Relaxed surfaces of CaAl2O4 (P21/c)

Miller indices refer to the conventional cell with roughly a = 8.0 Å, b = 8.7 Å, c = 10.4 Å, beta = 95.0°. A slab's termination, or an adsorbate's site, needn't be the most stable one. Unless it was free, the lattice is the bulk crystal's, which may come from another functional.

A (10-1) slab (32 Al, 16 Ca and 64 O atoms), relaxed in r2SCAN with the first 40 atoms held:
112
Lattice="8.6045 0 0 0 12.4241 0 0 0 27.9278" pbc="T T F"
Al 8.096 0.567 11.628
O 0.563 5.778 11.841
O 4.436 3.248 11.944
Al 7.674 6.741 11.853
Ca 6.379 9.711 11.877
O 3.634 6.018 12.222
O 7.936 11.444 12.436
O 0.134 1.789 12.714
Ca 2.077 7.751 12.782
Al 3.372 10.721 12.805
O 4.865 11.684 12.817
Al 3.794 4.47 13.031
Ca 2.46 1.556 13.132
Al 0.84 4.997 13.401
O 7.247 7.183 13.489
O 3.73 9.151 13.525
O 2.086 11.707 13.452
O 2.201 3.887 13.558
Al 0.481 11.058 13.703
O 7.958 4.174 13.879
O 0.647 9.326 14.049
Al 8.124 2.442 14.225
O 4.874 4.348 14.402
O 1.357 6.316 14.439
O 6.404 9.612 14.37
O 6.519 1.792 14.476
Al 7.764 8.503 14.527
Ca 6.145 11.944 14.796
Al 4.81 9.029 14.897
O 3.739 1.815 15.111
Al 5.233 2.779 15.123
Ca 6.528 5.749 15.146
O 8.471 11.71 15.214
O 0.669 2.056 15.491
O 4.971 7.481 15.706
O 4.168 10.251 15.984
Ca 2.226 3.789 16.051
Al 0.93 6.759 16.074
O 8.042 7.722 16.087
Al 0.508 0.508 16.3
O 6.522 5.366 7.79
O 1.136 4.699 7.955
O 6.821 11.756 7.981
O 0.969 1.547 8.298
Al 8.157 5.238 8.449
O 4.26 9.637 8.508
Ca 6.092 7.599 8.631
Ca 7.306 1.445 8.741
Al 5.679 10.613 8.749
Al 1.103 3.155 8.833
Al 5.338 4.612 8.753
O 8.411 6.913 8.985
O 0.96 10.04 8.958
Al 8.096 10.966 8.981
O 7.058 9.495 9.086
O 5.1 2.987 9.174
O 4.332 5.844 9.413
O 8.007 3.696 9.491
Ca 2.151 12.089 9.473
Al 0.469 8.451 9.711
Ca 2.021 5.714 9.916
Al 3.487 9.125 10.042
O 2.338 3.42 10.054
O 8.584 12.322 10.067
O 2.162 7.951 10.184
O 5.56 11.272 10.324
Al 3.846 2.664 10.402
O 4.906 8.198 10.73
O 3.623 0.955 10.795
Al 4.781 6.491 11.027
O 2.969 10.413 11.118
O 6.522 1.278 11.177
O 6.376 5.783 11.158
Al 5.135 0.166 11.319
O 8.181 8.328 11.263
Ca 6.864 3.519 11.615
Ca 1.741 9.98 16.313
Al 3.47 0.909 16.609
O 0.423 5.172 16.665
O 5.636 3.086 16.809
O 2.228 7.716 16.77
O 2.083 12.222 16.751
Al 3.824 7.009 16.9
O 4.981 0.121 17.133
O 3.698 5.302 17.198
Al 4.759 10.835 17.525
O 3.045 2.227 17.604
O 6.443 5.549 17.744
O 0.02 1.177 17.861
Al 5.117 4.374 17.885
O 6.266 10.079 17.873
Ca 6.583 7.785 18.012
Al 8.136 5.049 18.217
O 0.597 9.803 18.437
Ca 6.453 1.41 18.455
O 4.273 7.656 18.514
O 1.547 4.004 18.842
O 3.504 10.512 18.754
Al 0.509 2.533 18.947
O 0.193 6.586 18.943
O 7.644 3.46 18.97
Al 7.502 10.344 19.095
Al 2.926 2.886 19.179
Al 3.267 8.888 19.175
Ca 1.298 12.054 19.186
Ca 2.512 5.901 19.297
O 4.344 3.862 19.42
Al 0.447 8.261 19.479
O 7.636 11.952 19.63
O 1.784 1.743 19.947
O 7.469 8.8 19.972
O 2.083 8.133 20.137
